Relaxed structures from a DFT study of these cases:
- N on O's site near the interface of amorphous HfO2 on amorphous InGaZn4O7
- N on O's site with added H near the interface of amorphous HfO2 on amorphous InGaZn4O7

They can include metastable forms and reference structures, such as a clean host or a free molecule. Learned potentials proposed many of the starting structures, and made any amorphous part.

A periodic cell (Ga11HHf40In11NO156Zn44, charge +2), relaxed in r2SCAN:
264
Lattice="11 0 0 0 11 0 0 0 26.5684" pbc="T T T"
O 4.391 8.608 0.133
O 10.931 7.113 0.58
O 2.939 6.473 0.667
In 1.442 2.531 0.836
O 9.701 9.49 0.909
O 6.756 8.952 0.951
Zn 0.134 10.791 1.036
Zn 7.333 7.118 1.143
O 6.179 5.563 1.341
Zn 5.888 1.802 1.435
Zn 2.84 8.373 1.422
O 1.857 9.981 1.43
O 1.252 4.487 1.477
O 5.163 10.99 1.502
In 7.966 10.51 1.59
O 10.843 1.564 2.017
Zn 4.417 6.036 1.965
Zn 3.311 0.082 2.119
Zn 10.174 7.958 2.193
O 7.758 1.437 2.312
O 2.619 1.883 2.46
Zn 5.493 9.171 2.517
O 5.389 3.254 2.587
O 8.864 4.083 2.59
Zn 6.894 4.383 2.726
Ga 9.278 2.321 2.754
O 8.437 7.255 2.901
O 4.205 7.817 2.869
Zn 1.517 5.185 3.203
O 3.472 5.426 3.624
O 0.136 6.502 3.645
O 7.017 9.97 3.573
Zn 0.976 1.867 3.696
In 3.723 3.214 3.748
In 9.158 5.591 3.987
O 10.247 9.17 3.951
O 3.991 10.593 3.978
Zn 5.785 0.266 4.378
O 1.704 3.549 4.441
Zn 8.233 8.738 4.403
O 9.936 1.907 4.505
Ga 3.605 7.074 4.587
O 2.17 8.371 4.58
O 7.178 4.954 4.655
Ga 0.4 7.943 4.787
Zn 10.171 10.964 4.769
O 1.28 0.344 5.033
O 5.057 2.098 5.021
Ga 2.721 10.067 5.13
Zn 6.41 3.39 5.465
O 5.009 7.407 5.72
Zn 1.041 4.693 5.926
O 9.995 5.024 5.85
O 8.014 7.545 6.018
Zn 9.55 3.076 6.108
Zn 6.412 6.104 6.12
O 8.852 10.407 6.082
O 2.346 6.106 6.277
O 5.986 10.873 6.379
Ga 1.177 1.342 6.644
O 0.021 7.885 6.577
O 7.762 2.444 6.73
H 7.636 8.117 6.721
Zn 5.266 9.038 6.746
Zn 4.684 1.355 6.761
Ga 7.667 0.522 6.941
O 0.427 3.006 6.909
O 5.337 4.507 6.864
O 3.26 9.543 6.859
O 2.87 1.204 7.386
In 9.49 6.524 7.4
Zn 10.17 9.558 7.374
Zn 3.684 5.299 7.479
Zn 1.982 7.668 7.555
N 0.176 0.17 7.718
O 7.626 5.531 7.967
O 6.382 8.368 8.285
In 6.582 3.664 8.432
Ga 2.659 10.52 8.445
O 5.243 2.036 8.505
Zn 0.663 3.849 8.736
O 7.714 0.287 8.751
O 10.715 5.533 8.763
O 3.489 6.925 8.829
O 9.382 8.37 8.758
O 1.466 9.111 8.83
O 2.616 4.165 8.88
Zn 3.329 2.378 9.218
Ga 0.233 0.913 9.443
Zn 4.651 8.375 9.419
Zn 5.75 0.566 9.633
In 6.763 6.467 9.626
O 4.203 10.266 9.557
O 2.06 0.801 9.844
O 10.678 2.591 9.83
In 7.708 9.367 9.819
O 5.356 4.912 10.013
In 10.933 8.96 10.333
Zn 8.283 1.369 10.441
O 7.379 3.136 10.41
In 3.298 5.53 10.447
O 10.108 10.895 10.444
Ga 10.314 5.909 10.496
O 6.057 8.027 10.823
O 8.456 6.119 10.883
O 4.095 2.112 11.042
O 0.572 7.126 11.042
O 6.907 0.003 11.098
Zn 5.591 3.373 11.371
O 8.94 8.871 11.512
In 3.331 10.99 11.513
Zn 8.434 4.267 11.652
O 10.439 4.547 11.745
Zn 10.775 2.615 11.789
O 1.589 9.799 11.915
O 2.307 4.595 12.074
O 3.724 6.912 12.071
Zn 2.073 7.962 12.174
O 9.079 1.615 12.311
Zn 9.408 10.636 12.28
Zn 2.76 2.669 12.403
Zn 8.318 7.386 12.559
Ga 5.176 7.963 12.568
O 4.723 9.757 12.574
O 1.033 1.823 12.981
Zn 6.391 10.797 12.952
Zn 0.579 5.439 13.097
O 5.149 4.025 13.165
O 6.555 7.034 13.4
O 3.707 0.944 13.45
O 8.186 4.116 13.572
Zn 3.493 5.123 13.615
Zn 1.056 10.872 13.691
O 6.542 1.627 13.79
O 1.398 7.117 13.772
Ga 8.273 2.285 13.883
O 9.567 6.661 13.878
O 10.221 9.977 13.894
Zn 6.486 5.096 13.978
Zn 10.753 8.124 14.331
O 7.171 9.593 14.283
O 2.96 3.208 14.393
O 10.941 4.268 14.648
Zn 4.081 10.268 14.587
Hf 4.813 2.247 14.69
O 4.525 8.217 14.703
O 2.189 9.727 14.87
Hf 1.143 2.693 14.996
O 9.327 1.532 15.192
Hf 9.284 5.26 15.343
O 3.114 5.759 15.433
Hf 2.588 7.717 15.412
Hf 8.748 10.328 15.382
Hf 6.516 7.851 15.523
O 0.989 0.855 15.612
O 7.267 5.902 15.61
O 4.759 0.679 16.005
O 5.113 3.769 16.041
O 8.478 8.346 16.114
O 8.2 3.762 16.235
O 0.649 7.957 16.154
O 7.529 0.471 16.538
O 10.245 10.008 16.65
O 1.851 3.31 16.819
Hf 1.316 10.265 16.869
O 5.373 6.561 17.013
O 5.878 9.098 17.01
Hf 3.395 4.643 17.124
O 9.82 6.017 17.129
Hf 8.734 2.067 17.222
O 2.91 8.769 17.179
Hf 6.604 4.719 17.377
Hf 10.104 8.021 17.471
Hf 5.84 0.064 17.66
O 1.948 0.684 18.093
O 10.253 3.504 18.076
Hf 4.471 7.919 18.189
O 10.154 1.025 18.309
O 7.241 2.857 18.328
O 2.97 6.225 18.33
Hf 0.915 2.297 18.522
O 4.889 4.264 18.506
O 0.348 9.367 18.648
O 7.688 5.819 18.754
O 8.759 8.644 18.93
O 7.49 0.269 19.002
O 4.726 9.873 18.971
O 5.091 1.484 19.213
O 2.311 3.789 19.24
Hf 9.572 5.101 19.192
O 0.267 6.812 19.328
Hf 9.351 10.587 19.57
O 5.623 7.399 19.836
Hf 4.181 3.219 20.089
Hf 1.84 5.662 20.091
Hf 7.197 1.974 20.291
Hf 7.654 7.65 20.285
O 8.638 3.622 20.384
Hf 1.065 8.761 20.384
O 0.62 1.979 20.524
O 2.739 7.555 20.643
O 2.391 10.295 20.589
Hf 4.353 10.957 20.564
O 8.968 1.11 20.847
O 10.937 4.654 20.756
O 8.964 6.372 20.967
O 5.896 3.393 21.116
O 10.867 10.328 21.059
O 3.328 1.657 21.189
O 3.582 4.998 21.206
O 8.339 9.501 21.298
O 6.164 0.504 21.434
Hf 10.001 2.725 21.57
Hf 4.686 7.353 21.671
Hf 1.577 0.709 21.846
O 4.716 9.418 21.89
O 10.951 7.963 22.075
O 6.713 7.948 22.16
O 1.399 5.918 22.33
Hf 10.224 5.883 22.476
O 7.875 2.523 22.702
O 5.762 5.863 22.665
Hf 6.614 10.002 22.685
Hf 9.899 9.845 22.86
O 10.831 1.137 22.963
O 1.73 3.233 22.952
Hf 6.525 4.038 22.966
O 1.595 9.716 23.033
Hf 2.95 4.668 23.148
O 10.311 3.919 23.214
O 3.572 7.264 23.374
O 8.287 5.446 23.497
Hf 1.543 7.695 23.468
O 4.619 3.466 23.631
O 8.286 10.859 23.568
O 2.366 0.98 23.794
O 8.844 8.23 23.788
Hf 7.107 7.064 24.111
O 5.725 0.605 24.248
Hf 0.543 2.462 24.485
O 10.97 6.711 24.507
O 6.067 8.88 24.502
Hf 7.741 1.465 24.652
Hf 4.055 1.869 24.848
O 10.756 9.681 24.778
Zn 9.122 4.104 24.881
O 2.459 5.661 24.87
O 7.161 3.544 24.992
Hf 1.827 10.421 25.026
O 9.526 2.119 25.129
O 5.6 6.103 25.278
O 2.141 8.399 25.293
Hf 3.905 7.145 25.479
O 2.405 2.905 25.587
O 10.988 4.094 25.743
Hf 9.845 8.088 25.655
O 3.662 0.022 25.771
O 8.17 7.013 25.946
O 0.798 0.893 26.047
Hf 5.554 10.17 26.053
O 7.294 0.349 26.312
Zn 5.913 4.412 26.281
O 5.125 2.62 26.387
Hf 1.074 5.651 26.399

A periodic cell (Ga11HHf40In11NO156Zn44), relaxed in r2SCAN:
264
Lattice="11 0 0 0 11 0 0 0 26.5684" pbc="T T T"
O 4.402 8.632 0.093
O 2.958 6.481 0.646
O 10.941 7.14 0.59
In 1.458 2.573 0.831
O 6.769 8.987 0.926
O 9.705 9.517 0.928
Zn 0.129 10.831 1.025
Zn 7.328 7.147 1.136
O 6.179 5.594 1.331
Zn 2.843 8.398 1.345
O 1.85 9.995 1.419
O 5.166 0.026 1.484
Zn 5.813 1.869 1.466
O 1.274 4.53 1.478
In 7.963 10.559 1.57
O 10.812 1.614 1.982
Zn 4.393 5.986 1.96
Zn 3.306 0.102 2.103
Zn 10.196 7.988 2.22
O 7.705 1.495 2.28
O 2.601 1.893 2.465
Zn 5.51 9.226 2.482
O 5.263 3.37 2.552
O 8.817 4.12 2.588
Ga 9.239 2.356 2.731
Zn 6.839 4.404 2.742
O 4.228 7.852 2.791
O 8.436 7.287 2.898
Zn 1.504 5.224 3.223
O 7.052 9.999 3.555
Zn 0.928 1.893 3.675
O 3.445 5.501 3.681
O 0.129 6.538 3.658
In 3.68 3.212 3.823
O 4 10.565 3.935
In 9.114 5.622 3.991
O 10.278 9.174 3.984
Zn 5.797 0.281 4.356
O 1.643 3.576 4.405
Zn 8.253 8.76 4.407
O 9.879 1.918 4.467
Ga 3.686 7.207 4.484
O 7.117 4.972 4.66
O 2.204 8.395 4.719
Ga 0.423 7.937 4.844
Zn 10.201 10.985 4.784
O 1.263 0.404 5.006
O 5.071 2.069 4.986
Ga 2.709 10.158 5.125
Zn 6.361 3.391 5.489
O 4.975 7.475 5.735
O 9.905 5.028 5.842
Zn 0.932 4.578 5.957
O 7.961 7.564 6.012
Zn 9.464 3.067 6.084
Zn 6.354 6.124 6.132
O 8.943 10.46 6.149
O 6.042 10.87 6.334
O 2.158 5.914 6.511
O 10.966 7.856 6.602
Zn 4.583 1.209 6.742
Ga 1.225 1.39 6.676
O 7.719 2.445 6.741
H 7.584 8.134 6.718
Zn 5.236 9.1 6.787
O 0.244 2.957 6.935
O 5.34 4.513 6.887
O 3.397 10.033 6.856
Ga 7.675 0.526 6.951
O 2.879 1.93 7.152
In 9.441 6.535 7.399
Zn 10.268 9.602 7.402
Zn 3.629 5.136 7.514
N 0.603 10.993 7.76
Zn 1.695 7.196 7.882
O 7.633 5.5 7.987
O 6.368 8.356 8.269
In 6.569 3.604 8.441
O 5.279 1.946 8.474
Ga 2.385 10.297 8.475
Zn 0.657 3.839 8.723
O 10.826 5.639 8.749
O 7.746 0.254 8.751
O 9.386 8.383 8.754
O 3.599 6.765 8.864
O 2.575 4.138 9.009
Zn 3.329 2.318 9.128
O 1.584 8.708 9.056
Ga 0.279 0.882 9.392
Zn 4.592 8.321 9.406
O 4.132 10.179 9.545
Zn 5.679 0.485 9.625
In 6.726 6.428 9.617
O 2.113 0.756 9.827
O 10.679 2.544 9.79
In 7.688 9.337 9.795
O 5.403 4.83 10.056
Zn 8.275 1.318 10.417
O 7.402 3.085 10.411
In 10.911 8.905 10.36
O 10.155 10.868 10.417
In 3.362 5.447 10.507
Ga 10.302 5.878 10.49
O 6.055 7.993 10.806
O 8.447 6.093 10.866
O 4.101 2.089 11.01
O 6.875 10.974 11.078
O 0.457 7.09 11.217
Zn 5.614 3.282 11.388
O 8.912 8.871 11.505
In 3.343 10.958 11.487
Zn 8.432 4.233 11.635
Zn 10.786 2.567 11.746
O 10.432 4.495 11.713
O 1.594 9.782 11.937
O 2.302 4.578 12.127
O 3.732 6.883 12.094
Zn 2.084 7.942 12.167
O 9.082 1.581 12.295
Zn 9.428 10.622 12.258
Zn 2.768 2.636 12.381
Zn 8.327 7.367 12.543
Ga 5.189 7.94 12.541
O 4.721 9.72 12.575
Zn 6.382 10.775 12.939
O 1.035 1.806 12.97
Zn 0.584 5.443 13.055
O 5.157 3.996 13.173
O 3.747 0.93 13.435
O 6.562 7.023 13.395
O 8.192 4.098 13.562
Zn 3.491 5.087 13.652
Zn 1.07 10.847 13.678
O 6.555 1.608 13.778
O 1.423 7.113 13.794
Ga 8.285 2.266 13.868
O 9.565 6.656 13.879
O 10.223 9.958 13.883
Zn 6.493 5.084 13.965
Zn 10.773 8.109 14.324
O 7.17 9.587 14.285
O 2.964 3.178 14.406
O 10.946 4.268 14.631
Zn 4.088 10.255 14.582
Hf 4.817 2.224 14.679
O 4.533 8.204 14.735
O 2.202 9.723 14.89
Hf 1.139 2.68 14.976
O 9.335 1.528 15.186
Hf 9.293 5.249 15.335
Hf 2.6 7.709 15.425
Hf 8.756 10.32 15.372
O 3.122 5.747 15.456
Hf 6.517 7.845 15.521
O 0.99 0.849 15.606
O 7.27 5.891 15.597
O 4.772 0.677 16.019
O 5.111 3.756 16.049
O 8.48 8.342 16.112
O 8.205 3.756 16.232
O 0.659 7.949 16.163
O 7.542 0.464 16.536
O 10.254 9.999 16.634
O 1.836 3.302 16.81
Hf 1.321 10.267 16.864
O 5.396 6.564 17.02
O 5.894 9.097 17.017
Hf 3.393 4.616 17.13
O 9.826 6.02 17.117
Hf 8.739 2.062 17.226
O 2.913 8.766 17.2
Hf 6.609 4.715 17.37
Hf 10.106 8.028 17.462
Hf 5.854 0.065 17.662
O 1.957 0.68 18.093
O 10.259 3.51 18.069
Hf 4.484 7.92 18.19
O 10.166 1.027 18.297
O 7.254 2.863 18.334
O 2.983 6.216 18.326
Hf 0.919 2.291 18.509
O 4.9 4.267 18.509
O 7.697 5.816 18.742
O 0.342 9.378 18.654
O 8.759 8.659 18.92
O 7.508 0.288 19.002
O 4.739 9.874 18.973
O 5.096 1.486 19.209
O 2.327 3.789 19.219
Hf 9.58 5.104 19.179
O 0.284 6.822 19.319
Hf 9.369 10.6 19.568
O 5.636 7.405 19.837
Hf 4.196 3.221 20.09
Hf 1.853 5.666 20.08
Hf 7.217 1.986 20.313
Hf 7.666 7.668 20.283
O 8.656 3.636 20.383
Hf 1.073 8.765 20.383
O 0.636 1.986 20.517
O 2.754 7.558 20.629
O 2.403 10.297 20.598
Hf 4.364 10.964 20.562
O 10.953 4.662 20.744
O 8.992 1.12 20.845
O 8.987 6.391 20.939
O 5.905 3.413 21.111
O 10.883 10.335 21.059
O 3.341 1.661 21.192
O 3.572 4.987 21.205
O 8.357 9.509 21.291
O 6.173 0.513 21.428
Hf 10.021 2.739 21.565
Hf 4.696 7.367 21.673
Hf 1.587 0.72 21.85
O 4.732 9.431 21.886
O 10.958 7.972 22.076
O 6.727 7.961 22.156
O 1.406 5.93 22.328
Hf 10.223 5.888 22.464
O 7.862 2.536 22.671
O 5.74 5.879 22.664
Hf 6.629 10.017 22.686
O 1.722 3.223 22.926
Hf 9.911 9.871 22.865
O 10.837 1.143 22.954
Hf 6.541 4.064 22.974
O 1.59 9.722 23.044
Hf 2.937 4.649 23.141
O 10.305 3.937 23.21
O 3.578 7.328 23.374
O 8.287 5.491 23.451
Hf 1.542 7.7 23.477
O 8.295 10.89 23.544
O 4.622 3.476 23.622
O 2.365 0.986 23.797
O 8.849 8.269 23.8
Hf 7.124 7.079 24.104
O 5.725 0.613 24.241
Hf 0.534 2.471 24.484
O 10.963 6.728 24.515
O 6.082 8.9 24.489
Hf 7.766 1.508 24.637
O 2.457 5.692 24.843
O 10.754 9.713 24.792
Hf 4.064 1.889 24.853
Zn 9.14 4.144 24.903
O 7.18 3.581 24.974
Hf 1.833 10.434 25.033
O 9.546 2.107 25.117
O 5.613 6.121 25.268
O 2.124 8.405 25.311
Hf 3.925 7.16 25.456
O 2.397 2.941 25.562
O 10.992 4.118 25.75
Hf 9.848 8.114 25.665
O 3.665 0.037 25.771
O 8.185 7.022 25.943
Hf 5.572 10.204 26.03
O 0.822 0.917 26.055
O 7.319 0.361 26.278
Zn 5.925 4.418 26.276
O 5.098 2.635 26.381
Hf 1.081 5.681 26.39

A periodic cell (Ga11HHf40In11NO156Zn44), relaxed in r2SCAN:
264
Lattice="11 0 0 0 11 0 0 0 26.5684" pbc="T T T"
O 4.39 8.61 0.143
O 10.948 7.107 0.55
O 2.953 6.473 0.66
In 1.478 2.503 0.854
O 6.78 8.968 0.916
O 9.727 9.489 0.877
Zn 7.345 7.108 1.114
Zn 0.172 10.774 1.066
O 6.19 5.545 1.312
Zn 5.906 1.791 1.425
Zn 2.864 8.36 1.447
O 1.29 4.47 1.477
O 1.863 9.951 1.544
O 5.171 10.976 1.529
In 8 10.512 1.577
Zn 4.436 6.006 1.948
O 10.867 1.57 2.024
Zn 3.335 0.052 2.18
Zn 10.176 7.918 2.176
O 7.805 1.443 2.3
O 2.643 1.856 2.479
Zn 5.548 9.149 2.508
O 5.404 3.249 2.565
O 8.903 4.123 2.686
Zn 6.931 4.367 2.701
Ga 9.306 2.357 2.771
O 8.433 7.253 2.788
O 4.261 7.796 2.867
Zn 1.483 5.177 3.22
O 3.473 5.414 3.592
O 0.119 6.509 3.644
O 7.067 9.958 3.582
Zn 0.995 1.847 3.723
In 3.751 3.21 3.739
O 10.262 9.177 3.925
O 4.021 10.555 4.032
In 9.058 5.703 4.131
Zn 5.816 0.248 4.382
O 1.731 3.534 4.429
Zn 8.219 8.666 4.421
O 9.96 1.88 4.505
O 7.091 4.91 4.625
Ga 3.661 7.04 4.57
O 2.203 8.328 4.592
Zn 10.171 10.946 4.739
Ga 0.402 7.953 4.764
O 5.073 2.067 5.019
O 1.303 0.324 5.055
Ga 2.727 10.033 5.157
Zn 6.387 3.385 5.482
O 8.308 7.209 5.679
O 5.053 7.404 5.723
Zn 1.057 4.643 5.925
O 10.069 4.956 5.871
Zn 9.576 3.057 6.096
Zn 6.545 6.166 6.115
O 2.425 6.03 6.234
O 8.954 10.456 6.16
O 6.028 10.85 6.388
O 0.142 7.919 6.588
Ga 1.208 1.284 6.695
O 7.781 2.44 6.737
Zn 5.373 9.011 6.735
Zn 4.724 1.337 6.774
O 0.446 2.936 6.926
O 5.376 4.525 6.889
O 3.194 9.467 6.906
Ga 7.7 0.524 6.962
In 9.502 6.581 7.339
Zn 2.079 7.678 7.317
O 2.936 1.249 7.413
Zn 10.251 9.603 7.403
Zn 3.71 5.258 7.499
N 0.577 10.954 7.855
O 7.65 5.556 7.975
O 6.366 8.364 8.333
In 6.625 3.671 8.422
Ga 2.498 10.528 8.429
O 5.298 2.04 8.509
Zn 0.642 3.84 8.717
O 10.694 5.537 8.741
O 7.746 0.293 8.77
O 9.421 8.399 8.774
O 2.609 4.155 8.893
O 3.49 6.931 8.871
O 1.611 8.806 9.098
Zn 3.344 2.358 9.207
Zn 4.667 8.411 9.423
Ga 0.259 0.886 9.455
H 2.187 8.15 9.531
O 4.119 10.267 9.543
In 6.758 6.479 9.615
Zn 5.667 0.587 9.695
O 10.637 2.557 9.791
In 7.691 9.382 9.791
O 2.069 0.847 9.964
O 5.369 4.916 10.029
Zn 8.269 1.375 10.423
O 7.393 3.149 10.414
In 10.838 8.927 10.422
In 3.321 5.496 10.458
Ga 10.288 5.881 10.471
O 10.113 10.889 10.467
O 6.046 8.012 10.848
O 8.442 6.125 10.894
O 4.146 2.11 11.034
O 6.874 0.006 11.098
O 0.503 7.095 11.131
Zn 5.606 3.378 11.372
O 8.875 8.886 11.527
In 3.298 10.967 11.525
Zn 8.423 4.27 11.665
O 10.422 4.52 11.727
Zn 10.764 2.59 11.752
O 1.548 9.763 11.941
O 2.294 4.579 12.069
O 3.696 6.896 12.091
Zn 2.051 7.944 12.232
O 9.052 1.619 12.311
Zn 9.353 10.655 12.292
Zn 2.755 2.645 12.371
Zn 8.284 7.378 12.564
Ga 5.157 7.947 12.564
O 4.69 9.732 12.574
O 1.015 1.815 12.966
Zn 6.348 10.791 12.95
Zn 0.561 5.432 13.069
O 5.136 4.02 13.171
O 3.706 0.933 13.448
O 6.527 7.026 13.42
O 8.167 4.116 13.581
Zn 3.467 5.105 13.621
Zn 1.025 10.855 13.689
O 6.527 1.621 13.798
O 1.376 7.09 13.813
Ga 8.256 2.284 13.891
O 9.535 6.663 13.889
O 10.186 9.962 13.887
Zn 6.462 5.088 13.997
O 7.142 9.595 14.284
O 2.937 3.199 14.384
Zn 10.734 8.114 14.352
O 10.92 4.265 14.637
Zn 4.055 10.26 14.602
Hf 4.787 2.236 14.682
O 4.5 8.212 14.73
O 2.166 9.707 14.88
Hf 1.12 2.682 14.974
O 9.312 1.529 15.195
Hf 9.268 5.253 15.346
O 3.104 5.747 15.44
Hf 2.573 7.705 15.447
Hf 8.723 10.324 15.381
Hf 6.488 7.847 15.534
O 0.973 0.844 15.592
O 7.251 5.897 15.619
O 4.738 0.686 16.021
O 5.089 3.762 16.043
O 8.451 8.347 16.117
O 8.182 3.754 16.236
O 0.634 7.95 16.175
O 7.509 0.474 16.535
O 10.228 10.001 16.635
O 1.821 3.301 16.802
Hf 1.293 10.271 16.867
O 5.366 6.575 17.02
O 5.86 9.107 17.015
Hf 3.372 4.623 17.124
O 9.803 6.025 17.125
Hf 8.713 2.063 17.238
O 2.89 8.779 17.204
Hf 6.59 4.717 17.383
Hf 10.079 8.03 17.475
Hf 5.827 0.075 17.666
O 1.931 0.691 18.082
O 10.238 3.514 18.069
Hf 4.459 7.924 18.203
O 10.148 1.031 18.298
O 7.231 2.872 18.344
O 2.955 6.226 18.308
Hf 0.898 2.301 18.512
O 4.875 4.271 18.505
O 7.674 5.811 18.745
O 0.312 9.387 18.656
O 8.728 8.664 18.921
O 7.493 0.301 18.997
O 4.727 9.877 18.979
O 5.075 1.488 19.209
O 2.306 3.797 19.213
Hf 9.556 5.106 19.188
O 0.266 6.832 19.317
Hf 9.351 10.601 19.569
O 5.622 7.41 19.838
Hf 4.176 3.226 20.091
Hf 1.83 5.668 20.082
Hf 7.199 1.986 20.325
Hf 7.647 7.682 20.302
O 8.639 3.634 20.39
Hf 1.059 8.768 20.381
O 0.623 1.992 20.518
O 2.746 7.564 20.608
O 2.383 10.308 20.564
Hf 4.343 10.967 20.564
O 10.938 4.664 20.739
O 8.976 1.116 20.851
O 8.969 6.397 20.941
O 5.885 3.411 21.113
O 10.867 10.34 21.058
O 3.321 1.666 21.19
O 3.559 4.994 21.192
O 8.337 9.511 21.289
O 6.153 0.51 21.431
Hf 10.007 2.735 21.571
Hf 4.676 7.371 21.675
Hf 1.571 0.711 21.843
O 4.694 9.437 21.899
O 10.942 7.98 22.065
O 6.695 7.978 22.167
O 1.394 5.937 22.315
Hf 10.208 5.887 22.471
O 5.729 5.875 22.646
O 7.838 2.524 22.672
Hf 6.578 10.032 22.722
Hf 9.87 9.863 22.848
O 10.831 1.145 22.952
O 1.721 3.251 22.962
Hf 6.531 4.061 22.976
O 1.633 9.715 23.005
Hf 2.945 4.675 23.144
O 10.288 3.934 23.206
O 8.264 5.481 23.442
O 3.553 7.278 23.366
Hf 1.523 7.705 23.468
O 4.613 3.474 23.633
O 8.269 10.88 23.563
O 2.358 0.99 23.785
O 8.822 8.262 23.787
Hf 7.098 7.069 24.101
O 5.714 0.584 24.235
Hf 0.53 2.463 24.494
O 10.947 6.713 24.478
O 6.038 8.88 24.512
Hf 7.749 1.504 24.655
O 10.773 9.665 24.734
Hf 4.055 1.877 24.855
Zn 9.13 4.139 24.902
O 2.451 5.671 24.865
O 7.175 3.573 24.975
Hf 1.834 10.426 24.998
O 9.536 2.087 25.112
O 5.587 6.106 25.259
O 2.138 8.409 25.291
Hf 3.904 7.16 25.473
O 2.389 2.906 25.59
Hf 9.843 8.091 25.643
O 10.974 4.103 25.741
O 3.653 0.018 25.773
O 8.182 6.994 25.914
O 0.814 0.868 26.057
Hf 5.552 10.179 26.068
O 7.279 0.383 26.317
Zn 5.906 4.393 26.272
O 5.106 2.595 26.377
Hf 1.088 5.632 26.41
